Relaxed surfaces of La4Gd2O9 (C2/m)

Miller indices refer to the conventional cell with roughly a = 14.6 Å, b = 3.7 Å, c = 9.1 Å, beta = 100.5°. A slab's termination, or an adsorbate's site, needn't be the most stable one. Unless it was free, the lattice is the bulk crystal's, which may come from another functional.

A (20-1) slab (8 Gd, 16 La and 36 O atoms), relaxed in r2SCAN:
60
Lattice="7.359 0 0 -1.8395 10.5265 0 0 0 26.8256" pbc="T T F"
O 0 1.151 7.999
O 3.68 1.151 7.999
O 0 8.418 7.961
O 3.68 8.418 7.961
Gd 1.84 9.478 8.641
Gd 5.519 9.478 8.641
La 1.84 2.27 8.783
La 5.519 2.27 8.783
O 1.84 4.776 8.831
O 5.519 4.776 8.831
La 0 6.24 8.972
La 3.679 6.24 8.972
O 1.84 7.741 10.132
O 5.519 7.741 10.132
O 1.84 0.072 10.332
O 5.519 0.072 10.332
O 0 2.842 10.517
O 3.68 2.842 10.517
O 0 5.736 11.401
O 3.68 5.736 11.401
La 1.84 4.267 11.686
La 5.519 4.267 11.686
Gd 0 0.958 11.773
Gd 3.68 0.958 11.773
La 0 8.194 11.785
La 3.68 8.194 11.785
O 1.84 9.441 12.704
O 5.519 9.441 12.704
O 1.84 1.957 12.776
O 5.52 1.957 12.776
O 1.84 4.647 14.049
O 5.519 4.647 14.049
O 0.001 7.689 14.122
O 3.68 7.689 14.122
La 1.84 8.936 15.04
La 5.52 8.936 15.04
La 1.84 2.336 15.14
La 5.52 2.336 15.14
Gd 0 5.645 15.053
Gd 3.68 5.645 15.053
O 0 0.867 15.425
O 3.68 0.867 15.425
O 0 3.761 16.308
O 3.68 3.761 16.308
O 1.84 6.531 16.494
O 5.52 6.531 16.494
O 0.001 9.389 16.694
O 3.68 9.389 16.694
La 0 0.363 17.854
La 3.68 0.363 17.854
O 1.84 1.827 17.995
O 5.52 1.827 17.995
La 1.84 4.333 18.043
La 5.52 4.333 18.043
Gd 0.001 7.652 18.184
Gd 3.68 7.652 18.184
O 0 5.452 18.827
O 3.68 5.452 18.827
O 1.84 8.711 18.865
O 5.52 8.711 18.865

A (20-1) slab with OH added as an adsorbate (8 Gd, 1 H, 16 La and 37 O atoms, net moment 1 μB), relaxed in r2SCAN with the first 30 atoms held:
62
Lattice="7.359 0 0 -1.8395 10.5265 0 0 0 26.8256" pbc="T T F"
O 0 1.151 6.749
O 3.68 1.151 6.749
O 0 8.418 6.711
O 3.68 8.418 6.711
Gd 1.84 9.478 7.391
Gd 5.519 9.478 7.391
La 1.84 2.27 7.533
La 5.519 2.27 7.533
O 1.84 4.776 7.581
O 5.519 4.776 7.581
La 0 6.24 7.722
La 3.679 6.24 7.722
O 1.84 7.741 8.882
O 5.519 7.741 8.882
O 1.84 0.072 9.082
O 5.519 0.072 9.082
O 0 2.842 9.267
O 3.68 2.842 9.267
O 0 5.736 10.151
O 3.68 5.736 10.151
La 1.84 4.267 10.436
La 5.519 4.267 10.436
Gd 0 0.958 10.523
Gd 3.68 0.958 10.523
La 0 8.194 10.535
La 3.68 8.194 10.535
O 1.84 1.957 11.526
O 5.52 1.957 11.526
O 1.84 9.441 11.454
O 5.519 9.441 11.454
O 1.851 4.666 12.829
O 5.519 4.668 12.821
O 0.015 7.642 12.858
O 3.667 7.686 12.875
Gd 3.692 5.66 13.848
La 5.516 8.917 13.758
La 1.843 8.981 13.836
La 5.529 2.344 13.901
La 1.841 2.351 13.898
Gd 0.005 5.678 13.863
O 0.008 0.855 14.065
O 3.68 0.9 14.229
O 0.005 3.792 15.058
O 3.681 3.806 15.142
O 5.577 6.582 15.21
O 1.788 6.654 15.256
O -0.033 9.383 15.413
O 3.709 9.415 15.4
O 1.717 1.84 16.436
O 5.662 1.846 16.435
La 0.015 0.306 16.498
La 3.684 0.589 16.693
La 1.916 4.275 16.943
La 5.452 4.306 16.924
Gd 0.028 7.652 16.909
Gd 3.637 7.754 16.941
O 3.672 5.626 17.534
O 0.012 5.445 17.602
O 5.537 8.728 17.609
O 1.814 8.856 17.597
O 3.684 2.766 18.197
H 3.706 2.861 19.153

A (20-1) slab with OH added as an adsorbate (8 Gd, 1 H, 16 La and 37 O atoms, net moment 1 μB), relaxed in r2SCAN with the first 30 atoms held:
62
Lattice="7.359 0 0 -1.8395 10.5265 0 0 0 26.8256" pbc="T T F"
O 0 1.151 6.749
O 3.68 1.151 6.749
O 0 8.418 6.711
O 3.68 8.418 6.711
Gd 1.84 9.478 7.391
Gd 5.519 9.478 7.391
La 1.84 2.27 7.533
La 5.519 2.27 7.533
O 1.84 4.776 7.581
O 5.519 4.776 7.581
La 0 6.24 7.722
La 3.679 6.24 7.722
O 1.84 7.741 8.882
O 5.519 7.741 8.882
O 1.84 0.072 9.082
O 5.519 0.072 9.082
O 0 2.842 9.267
O 3.68 2.842 9.267
O 0 5.736 10.151
O 3.68 5.736 10.151
La 1.84 4.267 10.436
La 5.519 4.267 10.436
Gd 0 0.958 10.523
Gd 3.68 0.958 10.523
La 0 8.194 10.535
La 3.68 8.194 10.535
O 1.84 1.957 11.526
O 5.52 1.957 11.526
O 1.84 9.441 11.454
O 5.519 9.441 11.454
O 1.848 4.653 12.796
O 5.523 4.683 12.768
O -0.006 7.719 12.889
O 3.68 7.715 12.905
Gd 0.014 5.639 13.764
Gd 3.681 5.634 13.763
La 1.833 8.977 13.809
La 5.53 8.962 13.8
La 1.834 2.292 13.931
La 5.531 2.335 13.879
O -0.037 0.825 14.196
O 3.714 0.862 14.17
O -0.066 3.79 15.029
O 3.776 3.79 15.051
O 1.83 6.466 15.228
O 5.528 6.624 15.283
O 0.012 9.378 15.435
O 3.618 9.388 15.586
O 1.846 1.966 16.382
La 3.674 0.464 16.723
La 1.874 4.355 16.745
La 0.132 0.356 16.779
La 5.576 4.235 16.831
Gd 0.039 7.593 16.848
O 5.583 1.823 16.909
Gd 3.891 7.506 16.888
O 2.029 8.635 17.485
O 0.03 5.445 17.564
O 3.739 5.393 17.609
O 5.602 8.562 17.647
O 1.949 0.24 18.435
H 0.05 10.044 19.065

A (20-1) slab with OH added as an adsorbate (8 Gd, 1 H, 16 La and 37 O atoms, net moment 1 μB), relaxed in r2SCAN with the first 30 atoms held:
62
Lattice="7.359 0 0 -1.8395 10.5265 0 0 0 26.8256" pbc="T T F"
O 0 1.151 6.749
O 3.68 1.151 6.749
O 0 8.418 6.711
O 3.68 8.418 6.711
Gd 1.84 9.478 7.391
Gd 5.519 9.478 7.391
La 1.84 2.27 7.533
La 5.519 2.27 7.533
O 1.84 4.776 7.581
O 5.519 4.776 7.581
La 0 6.24 7.722
La 3.679 6.24 7.722
O 1.84 7.741 8.882
O 5.519 7.741 8.882
O 1.84 0.072 9.082
O 5.519 0.072 9.082
O 0 2.842 9.267
O 3.68 2.842 9.267
O 0 5.736 10.151
O 3.68 5.736 10.151
La 1.84 4.267 10.436
La 5.519 4.267 10.436
Gd 0 0.958 10.523
Gd 3.68 0.958 10.523
La 0 8.194 10.535
La 3.68 8.194 10.535
O 1.84 1.957 11.526
O 5.52 1.957 11.526
O 1.84 9.441 11.454
O 5.519 9.441 11.454
O 1.825 4.663 12.836
O 5.569 4.667 12.821
O 3.655 7.694 12.849
O 0.01 7.663 12.916
Gd 3.75 5.633 13.77
La 5.506 8.909 13.798
La 1.843 8.968 13.759
La 1.838 2.343 13.884
La 5.535 2.326 13.878
Gd 0.04 5.641 13.971
O 0.017 0.814 14.16
O 3.68 0.848 14.155
O -0.015 3.586 14.963
O 3.71 3.772 15.097
O 5.291 6.65 15.209
O 2.075 6.674 15.182
O 0.02 9.401 15.496
O 3.679 9.424 15.453
O 0.297 5.799 16.421
La 3.739 0.369 16.577
La -0.005 0.461 16.584
O 1.908 1.798 16.68
O 5.497 1.878 16.675
La 5.641 4.314 16.798
La 1.963 4.2 16.907
Gd 3.732 7.645 16.897
Gd 0.005 7.898 17.049
O 3.787 5.415 17.63
O 1.901 8.75 17.675
O 5.479 8.826 17.679
O 0.043 3.87 18.438
H -0.011 3.361 19.249

A (20-1) slab (8 Gd, 16 La and 36 O atoms), relaxed in HSE06+D4 with the first 30 atoms held:
60
Lattice="7.359 0 0 -1.8395 10.5265 0 0 0 26.8256" pbc="T T F"
O 0 1.151 6.749
O 3.68 1.151 6.749
O 0 8.418 6.711
O 3.68 8.418 6.711
Gd 1.84 9.478 7.391
Gd 5.519 9.478 7.391
La 1.84 2.27 7.533
La 5.519 2.27 7.533
O 1.84 4.776 7.581
O 5.519 4.776 7.581
La 0 6.24 7.722
La 3.679 6.24 7.722
O 1.84 7.741 8.882
O 5.519 7.741 8.882
O 1.84 0.072 9.082
O 5.519 0.072 9.082
O 0 2.842 9.267
O 3.68 2.842 9.267
O 0 5.736 10.151
O 3.68 5.736 10.151
La 1.84 4.267 10.436
La 5.519 4.267 10.436
Gd 0 0.958 10.523
Gd 3.68 0.958 10.523
La 0 8.194 10.535
La 3.68 8.194 10.535
O 1.84 1.957 11.526
O 5.52 1.957 11.526
O 1.84 9.441 11.454
O 5.519 9.441 11.454
O 1.837 4.642 12.761
O 5.517 4.642 12.761
O -0.003 7.693 12.839
O 3.676 7.693 12.839
Gd -0.003 5.646 13.744
Gd 3.677 5.646 13.744
La 1.836 8.936 13.751
La 5.515 8.936 13.751
La 1.836 2.337 13.855
La 5.516 2.337 13.855
O -0.003 0.874 14.128
O 3.676 0.874 14.128
O -0.002 3.769 14.995
O 3.677 3.769 14.995
O 1.837 6.527 15.175
O 5.516 6.527 15.175
O -0.004 9.392 15.369
O 3.675 9.392 15.369
La -0.005 0.383 16.519
La 3.675 0.383 16.519
O 1.835 1.833 16.654
O 5.515 1.833 16.654
La 1.837 4.358 16.705
La 5.516 4.358 16.705
Gd -0.004 7.673 16.862
Gd 3.675 7.673 16.862
O -0.003 5.467 17.479
O 3.677 5.467 17.479
O 1.836 8.735 17.523
O 5.515 8.735 17.523

A (20-1) slab with OH added as an adsorbate (8 Gd, 1 H, 16 La and 37 O atoms, net moment 1 μB), relaxed in HSE06+D4 with the first 30 atoms held:
62
Lattice="7.359 0 0 -1.8395 10.5265 0 0 0 26.8256" pbc="T T F"
O 0 1.151 6.749
O 3.68 1.151 6.749
O 0 8.418 6.711
O 3.68 8.418 6.711
Gd 1.84 9.478 7.391
Gd 5.519 9.478 7.391
La 1.84 2.27 7.533
La 5.519 2.27 7.533
O 1.84 4.776 7.581
O 5.519 4.776 7.581
La 0 6.24 7.722
La 3.679 6.24 7.722
O 1.84 7.741 8.882
O 5.519 7.741 8.882
O 1.84 0.072 9.082
O 5.519 0.072 9.082
O 0 2.842 9.267
O 3.68 2.842 9.267
O 0 5.736 10.151
O 3.68 5.736 10.151
La 1.84 4.267 10.436
La 5.519 4.267 10.436
Gd 0 0.958 10.523
Gd 3.68 0.958 10.523
La 0 8.194 10.535
La 3.68 8.194 10.535
O 1.84 1.957 11.526
O 5.52 1.957 11.526
O 1.84 9.441 11.454
O 5.519 9.441 11.454
O 5.516 4.687 12.728
O 1.847 4.652 12.755
O -0.011 7.725 12.857
O 3.684 7.719 12.876
Gd 0.01 5.64 13.703
Gd 3.673 5.632 13.701
La 5.533 2.333 13.844
La 1.833 8.981 13.773
La 5.53 8.967 13.763
La 1.829 2.292 13.889
O 3.71 0.874 14.133
O -0.037 0.824 14.162
O -0.075 3.791 14.955
O 3.784 3.795 14.983
O 1.818 6.453 15.167
O 5.555 6.638 15.229
O 0.017 9.386 15.364
O 3.547 9.351 15.547
O 1.844 1.986 16.307
La 3.672 0.503 16.635
La 0.14 0.372 16.701
La 1.877 4.374 16.659
Gd 0.034 7.591 16.748
O 5.59 1.831 16.821
La 5.582 4.236 16.752
Gd 3.926 7.5 16.825
O 2.053 8.659 17.417
O 0.031 5.449 17.474
O 3.745 5.375 17.516
O 5.622 8.58 17.554
O 1.955 0.272 18.339
H 0.06 10.087 18.978
